Relaxed point defects in OsCa4Mg3Zn8C16O48 (R-3)

Each is one defect in a periodic cell, named by the atoms that it adds and removes. Nearby atoms may have rearranged, and its site needn't be the most stable one. Unless it was free, the lattice is the bulk crystal's, which may come from another functional.

Mg in place of one O atom (C16Ca4Mg4O47OsZn8, charge -2), loosely relaxed in r2SCAN:
80
Lattice="-4.7327 -8.1972 0 -9.4654 0 0 -4.7327 -2.7324 -10.3088" pbc="T T T"
Os -14.179 -2.741 -10.288
Mg -7.15 -6.88 -10.17
Mg -11.879 -6.798 -10.1
Mg -9.442 -2.726 -10.04
C -9.546 -5.359 -9.342
O -8.365 -9.501 -9.199
O -13.55 -4.397 -9.171
O -6.514 -2.48 -9.229
C -16.555 -9.538 -9.06
C -11.838 -9.548 -9.071
C -14.229 -5.481 -9.061
O -6.045 -5.507 -9.056
O -13.132 -9.564 -8.96
O -15.923 -8.41 -9.01
O -11.216 -8.428 -9.049
O -13.56 -6.591 -8.982
O -8.739 -6.504 -8.986
O -11.162 -2.443 -8.993
O -10.847 -5.592 -8.792
O -8.964 -4.191 -8.739
Zn -14.196 -8.171 -7.855
Zn -9.479 -7.975 -7.9
Zn -7.24 -4.189 -7.866
Zn -11.765 -4.148 -7.872
C -4.788 -2.716 -6.964
O -10.121 -9.779 -6.949
O -5.464 -3.815 -6.933
O -12.966 -2.772 -6.903
O -12.603 -7.868 -6.571
O -7.81 -7.89 -6.58
O -15.242 -6.977 -6.564
O -14.68 -9.643 -6.543
C -7.059 -6.862 -6.513
C -11.847 -6.833 -6.465
O -12.347 -5.657 -6.438
O -8.258 -2.9 -6.398
C -9.507 -2.651 -6.436
O -10.576 -7.028 -6.316
O -7.541 -5.674 -6.336
O -10.39 -3.583 -6.263
Ca -11.731 -9.487 -5.212
Ca -9.48 -5.369 -5.151
Ca -4.862 -5.377 -5.207
Ca -11.814 -1.541 -5.237
O -9.185 -9.076 -4.544
O -6.395 -3.419 -4.47
O -12.805 -3.835 -4.383
C -9.592 -8.036 -3.898
C -7.108 -4.275 -3.819
C -11.671 -4.032 -3.788
C -14.207 -8.208 -3.676
O -6.035 -8.172 -3.71
O -13.527 -7.108 -3.696
O -8.855 -1.147 -3.67
O -10.832 -8.006 -3.575
O -8.794 -7.064 -3.645
O -11.239 -5.221 -3.581
O -8.344 -4.047 -3.561
O -6.541 -5.389 -3.525
O -10.979 -2.989 -3.503
Zn -4.734 -2.626 -3.415
Zn -7.168 -6.925 -2.338
Zn -11.878 -6.803 -2.319
Zn -9.338 -2.72 -2.274
O -3.528 -5.404 -1.253
O -5.408 -6.653 -1.225
C -4.816 -5.498 -1.157
O -10.524 -1.353 -1.202
O -3.115 -0.379 -1.209
O -12.402 -8.446 -1.128
O -10.097 -6.645 -1.074
C -9.471 -5.509 -1.088
O -8.183 -5.484 -1.08
O -10.135 -4.404 -1.091
O -7.594 -2.472 -1.136
Mg -4.971 -2.527 -1.115
C -2.351 -1.437 -1.133
C -6.926 -1.325 -1.101
O -5.538 -4.465 -1.011
O -2.884 -2.577 -1.028

Mg in place of one O atom (C16Ca4Mg4O47OsZn8, charge -4), loosely relaxed in r2SCAN:
80
Lattice="-4.7327 -8.1972 0 -9.4654 0 0 -4.7327 -2.7324 -10.3088" pbc="T T T"
Mg -11.926 -6.864 -10.169
Mg -7.151 -6.774 -10.126
C -14.288 -5.529 -9.324
O -11.119 -2.49 -9.165
C -11.877 -9.571 -9.084
O -13.16 -9.539 -9.132
O -11.203 -8.466 -9.073
O -15.885 -8.434 -9.081
O -8.875 -4.364 -9.082
O -6.54 -2.516 -9.074
C -16.492 -9.572 -9.001
O -8.835 -6.588 -8.981
O -10.786 -5.524 -9.013
C -9.503 -5.476 -9.023
O -13.438 -6.584 -8.854
O -8.281 -9.608 -8.774
O -13.734 -4.269 -8.838
O -6.121 -5.692 -8.739
Zn -11.997 -4.097 -7.988
Zn -9.431 -8.227 -7.886
Zn -7.025 -4.201 -7.919
Zn -14.224 -8.038 -7.85
O -10.228 -3.797 -6.897
O -8.249 -2.78 -6.874
C -9.532 -2.714 -6.895
O -14.857 -9.77 -6.843
O -10.003 -9.704 -6.61
O -10.458 -7.005 -6.598
O -12.503 -7.898 -6.524
O -7.83 -7.925 -6.535
C -11.739 -6.877 -6.493
C -7.114 -6.861 -6.453
O -7.659 -5.702 -6.454
C -4.8 -2.695 -6.464
O -13.015 -2.931 -6.372
O -15.299 -6.994 -6.324
O -12.193 -5.685 -6.291
O -5.666 -3.648 -6.301
Ca -9.618 -5.354 -5.214
Ca -7.086 -1.552 -5.194
Ca -16.454 -9.523 -5.062
Ca -4.695 -5.386 -5.139
O -7.983 -3.842 -4.455
O -13.896 -9.07 -4.444
O -11.087 -3.45 -4.446
C -14.306 -7.986 -3.881
C -9.529 -8.177 -3.763
O -10.819 -8.118 -3.758
O -8.832 -7.086 -3.789
C -11.822 -4.279 -3.796
C -6.874 -4.033 -3.813
O -4.21 -1.128 -3.803
O -6.099 -7.85 -3.711
O -13.481 -7.033 -3.615
O -6.459 -5.217 -3.584
O -3.592 -4.026 -3.558
O -11.271 -5.397 -3.487
O -6.203 -2.983 -3.493
Zn -9.34 -2.707 -3.316
Zn -11.898 -6.876 -2.257
Zn -7.214 -6.838 -2.329
Zn -4.534 -2.688 -2.201
C -2.229 -1.252 -1.479
O -7.836 -8.404 -1.289
O -12.481 -8.488 -1.175
O -10.081 -6.671 -1.215
O -5.467 -6.564 -1.182
C -9.564 -5.483 -1.155
O -8.27 -5.35 -1.247
O -5.729 -1.266 -1.228
C -4.8 -5.463 -1.112
O -5.437 -4.337 -1.091
Mg -9.817 -2.348 -1.061
C -7.016 -1.372 -1.096
O -3.507 -5.471 -1.029
O -10.31 -4.469 -1.045
O -2.901 -2.462 -1.041
O -7.572 -2.485 -0.912
Os -0.118 -0.075 -0.007
Mg -4.645 -0.021 -0.015

Mg in place of one O atom (C16Ca4Mg4O47OsZn8, charge +3, atomic moments summing to 1 μB), loosely relaxed in r2SCAN:
80
Lattice="-4.7327 -8.1972 0 -9.4654 0 0 -4.7327 -2.7324 -10.3088" pbc="T T T"
Mg -11.803 -6.796 -10.266
Mg -7.079 -6.776 -10.232
O -8.788 -4.338 -9.205
O -8.359 -9.602 -9.053
O -11.237 -8.375 -9.088
O -8.784 -6.563 -9.11
O -13.491 -6.484 -9.052
O -10.73 -5.468 -9.074
C -9.437 -5.443 -9.124
O -13.661 -4.261 -9.141
C -16.532 -9.57 -9.039
O -13.151 -9.539 -9.026
C -11.875 -9.482 -9.035
O -15.95 -8.411 -9.041
C -14.23 -5.439 -9.015
O -11.097 -2.449 -9.02
O -6.458 -2.407 -8.985
O -6.029 -5.536 -8.893
Zn -9.478 -8.221 -7.981
Zn -14.28 -8.104 -7.97
Zn -11.745 -4.106 -7.871
Zn -7.077 -4.122 -7.845
C -11.993 -6.916 -6.66
O -10.004 -3.964 -6.745
O -8.079 -2.802 -6.734
O -12.861 -7.875 -6.592
O -8.087 -7.731 -6.588
O -10.749 -7.243 -6.615
C -7.193 -6.798 -6.587
O -12.364 -5.692 -6.637
O -5.364 -3.841 -6.618
O -12.78 -2.931 -6.595
C -9.343 -2.884 -6.576
C -4.604 -2.812 -6.607
O -9.83 -9.814 -6.529
O -15.415 -7.122 -6.542
O -7.578 -5.58 -6.502
O -9.936 -1.827 -6.046
Ca -11.711 -9.418 -5.275
Ca -9.604 -5.817 -5.274
Ca -7.372 -9.378 -5.17
Ca -14.248 -5.615 -5.167
Zn -9.641 -2.734 -4.282
O -8.52 -4.222 -3.954
O -11.383 -5.199 -3.756
C -7.225 -4.176 -3.792
O -6.636 -3.038 -3.793
O -8.674 -7.255 -3.687
C -12.042 -4.102 -3.681
O -11.427 -2.956 -3.711
C -9.501 -8.237 -3.574
O -6.007 -8.151 -3.63
O -10.768 -8.015 -3.645
O -13.437 -7.242 -3.577
O -6.584 -5.267 -3.649
O -3.854 -4.094 -3.6
C -14.214 -8.246 -3.487
O -4.308 -1.24 -3.536
O -8.934 -1.246 -3.266
Zn -5.039 -2.794 -2.555
Zn -11.794 -6.751 -2.379
Zn -7.17 -6.776 -2.394
Mg -9.619 -2.443 -1.597
O -10.054 -6.566 -1.225
O -5.369 -6.542 -1.17
O -12.889 -5.392 -1.164
C -9.454 -5.423 -1.196
O -8.17 -5.354 -1.201
C -4.698 -5.402 -1.18
O -5.394 -4.32 -1.207
O -5.846 -1.266 -1.219
O -7.576 -8.274 -1.069
O -10.147 -4.331 -1.15
O -7.718 -2.464 -1.083
C -7.116 -1.328 -1.109
O -12.543 -8.411 -1.035
O -2.028 -2.136 -1.029
C -1.832 -0.87 -0.858
Mg -9.403 -8.176 0.001
Os -4.91 -8.196 -0.024

Mg in place of one O atom (C16Ca4Mg4O47OsZn8, charge -1, atomic moments summing to 0.7 μB), loosely relaxed in r2SCAN:
80
Lattice="-4.7327 -8.1972 0 -9.4654 0 0 -4.7327 -2.7324 -10.3088" pbc="T T T"
Os -14.173 -2.754 -10.289
Mg -7.117 -6.886 -10.177
Mg -14.193 -10.822 -10.092
Mg -11.923 -6.855 -10.139
O -8.359 -9.507 -9.185
C -9.508 -5.447 -9.193
O -13.544 -4.406 -9.167
O -6.521 -2.483 -9.209
C -11.845 -9.548 -9.055
C -14.224 -5.491 -9.052
O -13.139 -9.556 -8.953
C -16.547 -9.539 -9.047
O -15.916 -8.41 -9
O -11.217 -8.431 -9.03
O -13.558 -6.603 -8.975
O -6.041 -5.511 -9.044
O -11.148 -2.442 -8.981
O -8.754 -6.548 -8.948
O -10.835 -5.551 -8.909
O -8.922 -4.237 -8.928
Zn -9.469 -8.095 -7.858
Zn -11.807 -4.13 -7.875
Zn -7.194 -4.148 -7.883
Zn -14.196 -8.166 -7.811
O -10.139 -9.805 -6.919
O -5.423 -3.838 -6.918
O -12.953 -2.743 -6.889
C -4.774 -2.727 -6.937
O -7.82 -7.896 -6.593
O -15.268 -6.965 -6.551
O -14.668 -9.679 -6.528
O -12.591 -7.851 -6.549
C -7.086 -6.852 -6.55
C -11.837 -6.809 -6.519
O -12.355 -5.638 -6.514
O -8.214 -2.894 -6.517
C -9.474 -2.683 -6.51
O -10.558 -6.973 -6.422
O -7.596 -5.668 -6.438
O -10.317 -3.657 -6.39
Ca -11.766 -9.503 -5.191
Ca -4.836 -5.399 -5.194
Ca -11.808 -1.506 -5.216
Ca -9.473 -5.392 -5.119
O -9.19 -9.087 -4.529
O -6.388 -3.414 -4.474
O -12.807 -3.823 -4.39
C -9.6 -8.047 -3.89
C -7.107 -4.267 -3.829
C -11.676 -4.025 -3.797
O -6.034 -8.164 -3.676
O -13.528 -7.1 -3.653
C -14.208 -8.2 -3.633
O -10.845 -8.005 -3.583
O -8.799 -7.076 -3.634
O -11.252 -5.217 -3.588
O -8.343 -4.031 -3.575
O -8.855 -1.139 -3.629
O -6.549 -5.388 -3.541
O -10.974 -2.985 -3.52
Zn -4.734 -2.639 -3.42
Zn -7.157 -6.92 -2.352
Zn -11.895 -6.798 -2.329
Zn -9.347 -2.701 -2.282
O -5.413 -6.632 -1.192
O -3.522 -5.397 -1.215
O -10.561 -1.358 -1.172
O -3.132 -0.349 -1.19
O -12.367 -8.455 -1.081
O -10.126 -6.611 -1.094
C -9.485 -5.485 -1.107
O -8.196 -5.484 -1.092
C -4.808 -5.487 -1.116
O -10.133 -4.372 -1.101
O -7.589 -2.481 -1.131
Mg -5 -2.526 -1.102
C -2.387 -1.415 -1.091
C -6.921 -1.345 -1.031
O -5.519 -4.443 -0.947
O -2.949 -2.544 -0.939

Mg in place of one O atom (C16Ca4Mg4O47OsZn8, charge -3, atomic moments summing to 0.6 μB), loosely relaxed in r2SCAN:
80
Lattice="-4.7327 -8.1972 0 -9.4654 0 0 -4.7327 -2.7324 -10.3088" pbc="T T T"
Os -14.176 -2.739 -10.251
Mg -7.164 -6.858 -10.193
Mg -11.895 -6.78 -10.103
Mg -9.587 -2.777 -10.117
C -9.563 -5.425 -9.348
O -8.387 -9.47 -9.161
O -6.573 -2.504 -9.196
C -11.911 -9.575 -9.079
O -11.283 -8.454 -9.053
O -6.05 -5.507 -9.062
O -13.55 -4.405 -9.147
O -13.209 -9.591 -9.008
C -16.574 -9.501 -9.021
O -15.939 -8.371 -9.013
O -13.565 -6.597 -8.96
O -8.73 -6.533 -8.955
C -14.234 -5.486 -9.049
O -11.18 -2.398 -8.909
O -8.993 -4.22 -8.799
O -10.839 -5.652 -8.732
Zn -14.212 -8.175 -7.867
Zn -9.499 -8.004 -7.913
Zn -11.758 -4.151 -7.936
Zn -7.274 -4.186 -7.914
O -5.482 -3.828 -6.953
C -4.795 -2.737 -6.971
O -10.118 -9.792 -6.946
O -12.976 -2.805 -6.892
O -12.61 -7.882 -6.582
O -7.797 -7.897 -6.556
O -15.243 -6.949 -6.564
O -14.68 -9.627 -6.542
C -11.841 -6.859 -6.459
C -7.062 -6.857 -6.507
C -9.498 -2.634 -6.455
O -12.311 -5.673 -6.411
O -8.247 -2.874 -6.45
O -10.574 -7.084 -6.304
O -7.566 -5.675 -6.346
O -10.37 -3.574 -6.274
Ca -11.709 -9.498 -5.21
Ca -4.827 -5.345 -5.215
Ca -11.799 -1.572 -5.226
Ca -9.511 -5.379 -5.141
O -9.16 -9.092 -4.51
O -6.367 -3.432 -4.494
O -12.742 -3.808 -4.366
C -9.577 -8.036 -3.896
O -13.533 -7.1 -3.758
C -7.092 -4.283 -3.849
C -14.209 -8.201 -3.726
O -6.036 -8.173 -3.732
O -8.779 -7.061 -3.654
C -11.617 -4.021 -3.748
O -8.85 -1.136 -3.741
O -10.824 -7.989 -3.613
O -8.328 -4.046 -3.606
O -6.522 -5.393 -3.541
O -11.222 -5.223 -3.541
O -10.912 -2.99 -3.466
Zn -4.696 -2.648 -3.389
Zn -7.154 -6.916 -2.332
Zn -11.904 -6.846 -2.307
Zn -9.172 -2.643 -2.224
O -12.474 -8.385 -1.171
O -5.382 -6.683 -1.244
C -4.814 -5.515 -1.151
O -3.529 -5.393 -1.247
O -10.506 -1.344 -1.193
O -3.088 -0.349 -1.236
O -10.107 -6.621 -1.086
C -9.477 -5.489 -1.092
O -8.186 -5.472 -1.101
O -10.125 -4.378 -1.067
O -7.467 -2.484 -1.121
Mg -5.119 -2.55 -1.108
C -2.342 -1.417 -1.138
O -5.555 -4.505 -0.994
O -2.901 -2.541 -1.012
C -6.841 -1.193 -0.945

Zn in place of one O atom (C16Ca4Mg3O47OsZn9, charge +2), loosely relaxed in r2SCAN:
80
Lattice="-4.7327 -8.1972 0 -9.4654 0 0 -4.7327 -2.7324 -10.3088" pbc="T T T"
Mg -11.806 -6.844 -10.235
Mg -7.121 -6.811 -10.198
O -8.407 -9.676 -9.127
C -16.577 -9.624 -9.101
O -15.997 -8.47 -9.054
O -11.245 -8.435 -9.094
O -8.81 -6.558 -9.109
O -10.759 -5.479 -9.064
C -9.467 -5.445 -9.091
O -8.837 -4.323 -9.115
O -11.146 -2.508 -9.115
O -13.167 -9.579 -9.03
C -11.889 -9.543 -9.04
O -13.517 -6.591 -8.96
O -13.62 -4.362 -9.042
O -6.482 -2.467 -8.968
O -6.038 -5.57 -8.874
C -14.224 -5.517 -8.923
Zn -9.47 -8.253 -8.021
Zn -11.756 -4.1 -7.863
Zn -14.325 -8.247 -7.822
Zn -7.138 -4.063 -7.793
O -8.018 -7.758 -6.671
O -9.837 -9.791 -6.642
O -10.686 -7.225 -6.643
C -11.936 -6.913 -6.622
C -7.199 -6.764 -6.611
O -12.294 -5.681 -6.571
O -10.126 -3.846 -6.582
O -5.437 -3.801 -6.592
O -12.827 -2.959 -6.562
O -8.181 -2.75 -6.55
C -4.638 -2.796 -6.631
C -9.471 -2.737 -6.585
O -14.839 -9.81 -6.534
O -12.803 -7.857 -6.511
O -15.406 -6.995 -6.513
O -7.672 -5.571 -6.543
Ca -11.614 -9.446 -5.275
Ca -9.642 -5.743 -5.27
Ca -7.298 -9.356 -5.226
Ca -14.177 -5.521 -5.187
O -8.448 -4.297 -3.862
O -8.612 -7.253 -3.752
C -7.149 -4.228 -3.758
O -6.573 -3.086 -3.771
O -11.344 -2.894 -3.812
Zn -9.486 -2.758 -3.817
O -8.692 -1.076 -3.754
O -10.74 -7.92 -3.684
O -6.498 -5.317 -3.661
O -11.308 -5.127 -3.672
C -11.967 -4.034 -3.675
O -4.352 -1.228 -3.664
C -14.119 -8.159 -3.638
C -9.482 -8.198 -3.647
O -5.923 -8.194 -3.642
O -13.456 -7.07 -3.564
O -3.775 -4.01 -3.588
Zn -4.974 -2.77 -2.51
Zn -7.107 -6.818 -2.41
Zn -11.821 -6.733 -2.358
O -5.82 -1.288 -1.264
O -10.06 -6.566 -1.236
O -5.405 -6.553 -1.184
O -12.914 -5.414 -1.151
C -9.453 -5.431 -1.177
O -8.179 -5.357 -1.189
C -4.734 -5.437 -1.188
O -5.408 -4.33 -1.212
C -7.101 -1.356 -1.174
O -12.551 -8.475 -1.138
O -7.642 -8.293 -1.117
O -10.173 -4.344 -1.1
O -7.667 -2.524 -1.144
Zn -9.652 -2.425 -1.146
O -2.25 -2.2 -1.014
C -1.932 -0.93 -0.876
Os -0.228 -0.121 -0.078
Mg -9.422 -8.185 0

Zn in place of one O atom (C16Ca4Mg3O47OsZn9, charge +4), loosely relaxed in r2SCAN:
80
Lattice="-4.7327 -8.1972 0 -9.4654 0 0 -4.7327 -2.7324 -10.3088" pbc="T T T"
Mg -9.424 -2.763 -10.277
Mg -11.831 -6.824 -10.215
Mg -7.097 -6.91 -10.109
O -8.808 -4.344 -9.152
O -13.765 -4.206 -9.19
O -8.362 -9.616 -9.061
O -11.233 -8.403 -9.088
O -8.819 -6.576 -9.117
O -13.549 -6.433 -9.085
O -10.755 -5.463 -9.081
C -9.463 -5.453 -9.108
C -16.535 -9.63 -9.028
O -13.148 -9.575 -9.006
C -11.885 -9.493 -9.034
O -15.917 -8.491 -8.989
C -14.322 -5.436 -9.038
O -11.139 -2.532 -9.047
O -6.474 -2.449 -9.039
O -6.113 -5.511 -8.907
Zn -9.466 -8.201 -7.951
Zn -11.694 -4.101 -7.779
Zn -7.16 -4.07 -7.762
Zn -14.343 -8.274 -7.734
O -10.701 -7.142 -6.663
C -11.961 -6.879 -6.676
O -12.383 -5.667 -6.659
O -5.4 -3.799 -6.687
C -4.624 -2.777 -6.664
O -9.846 -9.778 -6.639
O -12.786 -7.863 -6.581
O -8.013 -7.719 -6.632
C -7.175 -6.742 -6.578
O -10.056 -3.882 -6.582
O -12.813 -2.92 -6.58
C -9.429 -2.759 -6.574
O -8.14 -2.734 -6.599
O -15.382 -6.989 -6.51
O -7.626 -5.544 -6.483
O -14.812 -9.846 -6.409
Ca -11.627 -9.412 -5.275
Ca -7.344 -9.339 -5.186
Ca -9.601 -5.77 -5.235
Ca -4.746 -5.477 -5.173
Zn -9.533 -2.7 -4.107
O -8.501 -4.25 -3.809
O -6.602 -3.072 -3.789
O -11.373 -2.913 -3.85
O -10.746 -7.935 -3.681
O -8.619 -7.28 -3.734
O -11.323 -5.142 -3.696
C -7.199 -4.205 -3.733
C -11.984 -4.048 -3.675
O -8.699 -1.067 -3.697
C -9.492 -8.22 -3.615
O -5.935 -8.197 -3.587
C -14.13 -8.15 -3.601
O -6.549 -5.294 -3.613
O -4.358 -1.244 -3.599
O -13.481 -7.053 -3.528
O -3.788 -4.036 -3.525
Zn -5.028 -2.789 -2.557
Zn -7.153 -6.825 -2.444
Zn -11.783 -6.715 -2.428
Zn -9.583 -2.743 -1.439
O -5.901 -1.297 -1.254
O -10.04 -6.706 -1.228
C -9.465 -5.559 -1.15
O -8.193 -5.422 -1.157
O -5.428 -4.393 -1.182
O -1.91 -2.157 -1.166
C -7.165 -1.347 -1.16
O -12.609 -8.449 -1.058
O -7.574 -8.351 -1.1
O -5.366 -6.62 -1.133
O -12.898 -5.432 -1.13
C -4.692 -5.427 -1.143
O -10.231 -4.508 -1.073
O -7.746 -2.511 -1.147
C -1.805 -0.889 -0.914
Os -4.933 -8.18 -0.018

Zn in place of one O atom (C16Ca4Mg3O47OsZn9, charge -2), loosely relaxed in r2SCAN:
80
Lattice="-4.7327 -8.1972 0 -9.4654 0 0 -4.7327 -2.7324 -10.3088" pbc="T T T"
Mg -9.379 -2.744 -10.293
Mg -11.892 -6.877 -10.173
Mg -7.106 -6.757 -10.133
C -14.3 -5.551 -9.344
O -11.178 -2.534 -9.201
O -8.41 -9.678 -9.062
C -16.579 -9.635 -9.107
O -13.15 -9.54 -9.104
O -15.996 -8.492 -9.056
O -11.212 -8.434 -9.07
O -8.817 -6.583 -9.054
C -9.487 -5.471 -9.051
O -8.848 -4.36 -9.128
C -11.88 -9.534 -9.024
O -10.764 -5.521 -8.993
O -13.433 -6.576 -8.882
O -13.779 -4.267 -8.912
O -6.486 -2.452 -8.886
O -6.099 -5.721 -8.73
Zn -9.437 -8.24 -7.963
Zn -12.012 -4.153 -7.989
Zn -14.277 -8.022 -7.868
Zn -7.019 -4.227 -7.86
O -14.827 -9.769 -6.869
O -10.242 -3.792 -6.866
C -9.524 -2.727 -6.878
O -8.241 -2.82 -6.824
O -10.519 -7.045 -6.65
O -9.932 -9.701 -6.597
O -7.897 -7.895 -6.646
O -12.586 -7.876 -6.546
C -11.79 -6.876 -6.55
C -7.16 -6.855 -6.477
O -7.669 -5.681 -6.461
O -12.959 -2.941 -6.475
C -4.752 -2.704 -6.491
O -12.221 -5.668 -6.365
O -15.365 -7.052 -6.257
O -5.611 -3.653 -6.298
Ca -9.684 -5.403 -5.26
Ca -7.081 -1.499 -5.271
Ca -16.478 -9.469 -5.223
Ca -14.157 -5.425 -5.121
O -13.864 -9.17 -4.369
O -8.209 -3.917 -4.262
O -11.126 -3.292 -4.282
C -9.478 -8.18 -3.758
C -14.313 -8.089 -3.815
O -10.763 -8.116 -3.808
O -8.772 -7.099 -3.81
C -7.016 -4.048 -3.791
C -11.866 -4.196 -3.745
O -4.144 -1.133 -3.717
O -6.102 -8.046 -3.56
O -13.532 -7.093 -3.611
O -11.339 -5.352 -3.556
O -6.494 -5.206 -3.63
O -6.356 -2.966 -3.558
O -3.647 -3.982 -3.508
Zn -9.442 -2.64 -3.233
Zn -7.207 -6.757 -2.388
Zn -4.706 -2.651 -2.372
Zn -11.866 -6.883 -2.312
O -12.502 -8.522 -1.254
O -10.021 -6.783 -1.292
O -8.286 -5.352 -1.253
O -5.678 -1.198 -1.292
O -5.477 -6.513 -1.178
C -9.567 -5.572 -1.176
O -7.656 -8.255 -1.101
O -3.487 -5.454 -1.095
C -4.768 -5.428 -1.148
O -5.394 -4.293 -1.15
C -6.965 -1.353 -1.126
O -10.389 -4.635 -1.031
Zn -9.597 -2.583 -1.016
O -2.41 -2.179 -0.954
O -7.411 -2.489 -0.872
C -1.96 -0.941 -0.827
Os -0.274 -0.129 -0.038

Zn in place of one O atom (C16Ca4Mg3O47OsZn9, charge -4), loosely relaxed in r2SCAN:
80
Lattice="-4.7327 -8.1972 0 -9.4654 0 0 -4.7327 -2.7324 -10.3088" pbc="T T T"
Mg -11.839 -6.856 -10.256
Mg -7.144 -6.771 -10.269
Os -14.206 -2.767 -10.275
Mg -9.487 -2.755 -10.271
O -6.534 -2.51 -9.168
O -13.18 -9.576 -9.131
C -11.888 -9.578 -9.143
O -11.252 -8.455 -9.135
O -8.757 -6.563 -9.055
O -13.498 -6.528 -9.072
O -10.701 -5.495 -9.097
C -9.421 -5.454 -9.076
C -14.178 -5.439 -9.062
O -8.802 -4.323 -9.058
O -15.877 -8.368 -9.01
O -6.008 -5.473 -9.05
O -13.529 -4.322 -9.015
O -11.144 -2.421 -9.037
C -16.516 -9.492 -8.94
O -8.316 -9.483 -8.808
Zn -9.535 -8.173 -7.857
Zn -14.162 -8.119 -7.882
Zn -11.773 -4.105 -7.854
Zn -7.072 -4.095 -7.807
O -9.992 -3.763 -6.786
O -10.05 -9.913 -6.711
O -14.765 -9.749 -6.74
C -9.366 -2.653 -6.744
O -8.075 -2.636 -6.691
O -12.854 -7.66 -6.553
C -7.207 -6.784 -6.562
O -7.797 -5.64 -6.616
O -5.381 -3.937 -6.605
C -4.702 -2.832 -6.632
O -7.904 -7.862 -6.504
O -10.559 -7.29 -6.479
O -15.394 -6.87 -6.54
O -12.034 -5.466 -6.479
O -12.89 -2.861 -6.537
C -11.839 -6.813 -6.08
Ca -11.699 -9.189 -5.308
Ca -9.839 -5.535 -5.251
Ca -16.462 -9.51 -5.154
Ca -13.913 -5.677 -5.235
O -11.131 -3.362 -4.365
O -13.772 -9.107 -4.317
O -8.256 -4.171 -4.182
C -6.99 -4.157 -3.911
C -14.252 -8.069 -3.762
O -6.366 -5.258 -3.761
C -11.866 -4.216 -3.762
O -6.408 -3.006 -3.787
O -4.221 -1.159 -3.843
C -9.48 -8.185 -3.658
O -6.081 -7.971 -3.665
O -8.76 -7.117 -3.722
O -3.676 -4.055 -3.647
O -10.747 -8.105 -3.485
O -13.52 -7.085 -3.385
O -11.281 -5.284 -3.35
Zn -9.27 -2.898 -3.107
Zn -4.82 -2.77 -2.469
Zn -7.173 -6.842 -2.365
Zn -11.859 -6.871 -2.23
Zn -10.211 -1.552 -1.616
C -2.642 -1.395 -1.497
O -8.008 -8.456 -1.296
O -8.216 -5.403 -1.245
O -5.466 -4.366 -1.219
O -5.714 -1.317 -1.244
O -10.081 -6.65 -1.146
O -5.439 -6.576 -1.108
C -9.518 -5.483 -1.102
C -4.788 -5.464 -1.137
O -3.276 -2.503 -1.113
C -6.998 -1.405 -1.078
O -3.503 -5.448 -1.045
O -7.557 -2.517 -0.951
O -7.653 -0.277 -1.033
O -10.198 -4.441 -0.937

Zn in place of one O atom (C16Ca4Mg3O47OsZn9, charge +1, atomic moments summing to 0.7 μB), loosely relaxed in r2SCAN:
80
Lattice="-4.7327 -8.1972 0 -9.4654 0 0 -4.7327 -2.7324 -10.3088" pbc="T T T"
Mg -11.808 -6.865 -10.214
Mg -7.124 -6.805 -10.176
O -8.409 -9.685 -9.127
C -16.581 -9.635 -9.104
O -13.163 -9.575 -9.062
O -11.239 -8.447 -9.087
O -8.803 -6.563 -9.086
C -9.466 -5.452 -9.07
O -8.839 -4.331 -9.112
O -11.152 -2.52 -9.147
C -11.887 -9.554 -9.046
O -16.006 -8.481 -9.031
O -10.754 -5.497 -9.027
O -13.638 -4.362 -9.008
O -6.486 -2.478 -8.965
O -13.508 -6.586 -8.909
C -14.229 -5.519 -8.895
O -6.042 -5.583 -8.831
Zn -9.462 -8.253 -8.019
Zn -11.763 -4.099 -7.87
Zn -14.32 -8.235 -7.827
Zn -7.143 -4.077 -7.787
O -9.854 -9.782 -6.677
O -8.011 -7.775 -6.672
O -10.111 -3.851 -6.662
C -9.472 -2.735 -6.658
O -14.856 -9.82 -6.644
O -10.662 -7.202 -6.639
C -11.914 -6.903 -6.608
C -7.202 -6.777 -6.59
O -5.45 -3.783 -6.561
O -12.84 -2.942 -6.591
C -4.647 -2.781 -6.642
O -8.183 -2.733 -6.621
O -12.775 -7.852 -6.539
O -15.407 -7.01 -6.464
O -12.274 -5.669 -6.508
O -7.675 -5.586 -6.531
Ca -11.622 -9.482 -5.294
Ca -9.675 -5.673 -5.253
Ca -7.23 -9.351 -5.242
Ca -14.194 -5.493 -5.168
O -13.527 -9.19 -4.077
O -11.327 -3 -4.066
O -8.41 -4.213 -4.026
O -8.638 -7.225 -3.767
C -7.144 -4.18 -3.784
C -9.48 -8.196 -3.672
C -14.154 -8.109 -3.735
O -10.746 -7.953 -3.704
O -6.5 -5.276 -3.652
C -11.955 -4.07 -3.715
O -6.555 -3.038 -3.702
O -4.315 -1.217 -3.692
O -5.962 -8.131 -3.623
O -13.478 -7.032 -3.571
O -11.302 -5.165 -3.582
O -3.765 -4.029 -3.566
Zn -9.49 -2.702 -3.545
Zn -4.932 -2.762 -2.495
Zn -7.115 -6.807 -2.416
Zn -11.838 -6.774 -2.345
O -5.788 -1.27 -1.267
O -12.551 -8.499 -1.18
O -10.05 -6.605 -1.228
O -5.416 -6.559 -1.168
C -4.734 -5.451 -1.164
O -8.184 -5.361 -1.203
O -5.401 -4.337 -1.184
Zn -9.65 -2.435 -1.246
O -7.64 -8.301 -1.123
C -9.463 -5.458 -1.12
O -12.916 -5.431 -1.12
C -7.069 -1.366 -1.124
O -7.604 -2.514 -0.959
O -10.172 -4.399 -0.923
O -2.315 -2.218 -0.946
C -1.948 -0.962 -0.853
Os -0.226 -0.152 -0.066
Mg -9.41 -8.198 -0.017
